Relaxed structures: Pm-3n Nb3Pt(100) on P63mc AlN(11-20)

1 cell of Nb3Pt(100) on 1 of AlN(11-20), with [001] along [0001]; the film is strained by +4.1% and −3.6% in the plane and +0.1% along its normal. The learned potential PET-MAD placed the film on the substrate, for up to three pairs of terminations. DFT then relaxed up to 6 Å on each side of the interface, with the rest of the substrate held and the rest of the film rigid, and the same atoms of each slab alone.

The interface (24 Al, 24 N, 15 Nb and 5 Pt atoms), relaxed in r2SCAN+rVV10:
68
Lattice="4.9718 0 0 0 5.3721 0 0 0 43.2" pbc="T T F"
N 3.107 0.896 6.724
N 0.623 4.478 6.725
Al 4.869 0.734 6.895
Al 2.385 4.64 6.892
N 0.591 1.79 8.244
Al 2.488 1.804 8.207
Al 0.001 3.568 8.206
N 3.077 3.582 8.242
N 3.063 0.905 9.8
Al 4.963 0.891 9.819
N 0.577 4.468 9.799
Al 2.478 4.482 9.818
N 0.582 1.79 11.352
Al 2.478 1.794 11.354
N 3.068 3.582 11.351
Al 4.963 3.579 11.354
N 3.066 0.895 12.901
Al 4.963 0.895 12.901
N 0.58 4.477 12.901
Al 2.478 4.477 12.901
N 0.58 1.791 14.451
Al 2.478 1.791 14.451
N 3.066 3.581 14.451
Al 4.963 3.581 14.451
N 3.066 0.895 16.002
Al 4.963 0.895 16.002
N 0.58 4.477 16.002
Al 2.478 4.477 16.002
N 0.58 1.791 17.553
Al 2.478 1.791 17.553
N 3.066 3.581 17.553
Al 4.963 3.581 17.553
N 3.062 0.901 19.119
Al 4.964 0.899 19.125
N 0.581 4.479 19.095
Al 2.474 4.482 19.084
N 3.071 3.577 20.603
Al 4.959 3.575 20.637
N 0.576 1.784 20.7
Al 2.48 1.793 20.69
Al 2.477 4.487 22.121
N 0.602 4.481 22.164
N 3.068 0.882 22.259
Al 4.963 0.889 22.287
N 3.135 3.496 23.524
Al 0.056 3.559 23.691
N 0.593 1.744 23.887
Al 2.49 1.768 23.875
Nb 2.925 4.474 25.267
Nb 0.45 0.622 25.871
Nb 0.501 3.322 26.397
Pt 2.956 1.703 26.454
Nb 2.965 4.421 27.78
Nb 4.22 1.785 28.935
Nb 1.722 1.771 28.954
Pt 0.486 4.54 28.97
Nb 2.978 4.493 30.301
Nb 0.49 0.471 31.542
Pt 2.976 1.817 31.545
Nb 0.485 3.163 31.543
Nb 2.975 4.502 32.865
Nb 1.724 1.814 34.08
Nb 4.231 1.812 34.084
Pt 0.491 4.499 34.066
Nb 2.98 4.5 35.535
Pt 2.962 1.807 36.499
Nb 0.485 0.446 36.553
Nb 0.479 3.204 36.55

The strained slab of Pm-3n Nb3Pt(100) alone (15 Nb and 5 Pt atoms), relaxed in r2SCAN+rVV10:
20
Lattice="4.9718 0 0 0 5.3721 0 0 0 25.6" pbc="T T F"
Nb 2.96 4.248 7.116
Pt 2.96 1.73 8.192
Nb 0.476 0.502 8.321
Nb 0.474 3.263 8.338
Nb 2.961 4.455 9.547
Nb 1.708 1.839 10.814
Nb 4.213 1.839 10.812
Pt 0.474 4.549 10.899
Nb 2.959 4.55 12.193
Nb 0.475 0.498 13.418
Pt 2.961 1.844 13.421
Nb 0.47 3.19 13.418
Nb 2.96 4.529 14.741
Pt 0.476 4.526 15.941
Nb 1.71 1.841 15.955
Nb 4.216 1.839 15.96
Nb 2.965 4.527 17.411
Nb 0.47 0.473 18.428
Pt 2.947 1.834 18.374
Nb 0.464 3.231 18.426

The interface (24 Al, 24 N, 15 Nb and 5 Pt atoms), relaxed in r2SCAN+rVV10:
68
Lattice="4.9718 0 0 0 5.3721 0 0 0 44.8" pbc="T T F"
N 3.107 0.896 7.265
N 0.623 4.478 7.266
Al 4.869 0.734 7.436
Al 2.385 4.64 7.433
Al 2.488 1.804 8.748
Al 0.001 3.568 8.747
N 0.591 1.79 8.786
N 3.077 3.582 8.784
N 3.063 0.905 10.341
N 0.577 4.468 10.341
Al 4.963 0.891 10.36
Al 2.478 4.482 10.359
N 0.582 1.79 11.894
Al 2.478 1.794 11.896
N 3.068 3.582 11.893
Al 4.963 3.579 11.895
N 3.066 0.895 13.442
Al 4.963 0.895 13.442
N 0.58 4.477 13.442
Al 2.478 4.477 13.442
N 0.58 1.791 14.993
Al 2.478 1.791 14.993
N 3.066 3.581 14.993
Al 4.963 3.581 14.993
N 3.066 0.895 16.544
Al 4.963 0.895 16.544
N 0.58 4.477 16.544
Al 2.478 4.477 16.544
N 0.58 1.791 18.094
Al 2.478 1.791 18.094
N 3.066 3.581 18.094
Al 4.963 3.581 18.094
N 0.58 4.477 19.64
Al 2.476 4.483 19.64
N 3.063 0.903 19.658
Al 4.963 0.896 19.652
N 0.578 1.781 21.211
Al 2.477 1.802 21.222
N 3.068 3.592 21.186
Al 4.962 3.571 21.178
N 0.594 4.473 22.715
Al 2.471 4.513 22.716
N 3.074 0.915 22.79
Al 4.966 0.877 22.784
Al 0.033 3.5 24.206
N 3.102 3.603 24.21
N 0.636 1.769 24.282
Al 2.497 1.795 24.391
Nb 3.115 4.428 26.068
Pt 4.435 1.678 26.366
Nb 0.67 4.655 26.664
Nb 2.05 1.984 27.527
Nb 4.457 0.439 28.912
Nb 4.466 3.116 28.857
Pt 2.059 4.528 28.992
Nb 1.987 1.86 30.12
Pt 4.496 1.82 31.48
Nb 0.768 4.509 31.484
Nb 3.264 4.505 31.484
Nb 2.008 1.827 32.741
Pt 2.009 4.51 34.032
Nb 4.493 0.484 34.075
Nb 4.493 3.165 34.078
Nb 2.01 1.822 35.312
Nb 0.784 4.512 36.565
Nb 3.243 4.515 36.562
Pt 4.499 1.825 36.652
Nb 2.015 1.825 37.749

The strained slab of Pm-3n Nb3Pt(100) alone (15 Nb and 5 Pt atoms), relaxed in r2SCAN+rVV10:
20
Lattice="4.9718 0 0 0 5.3721 0 0 0 25.6" pbc="T T F"
Nb 1.232 4.913 7.103
Nb 3.757 4.911 7.104
Pt 0.007 2.226 7.232
Nb 2.493 2.23 8.115
Pt 2.492 4.913 9.555
Nb 0.006 0.868 9.657
Nb 0.007 3.581 9.657
Nb 2.491 2.229 10.778
Pt 0.003 2.219 12.168
Nb 1.246 4.907 12.172
Nb 3.742 4.903 12.171
Nb 2.487 2.225 13.428
Pt 2.488 4.908 14.719
Nb 0 0.883 14.762
Nb 0 3.563 14.766
Nb 2.489 2.22 16
Nb 3.722 4.913 17.249
Pt 0.006 2.223 17.34
Nb 1.263 4.91 17.253
Nb 2.494 2.223 18.436
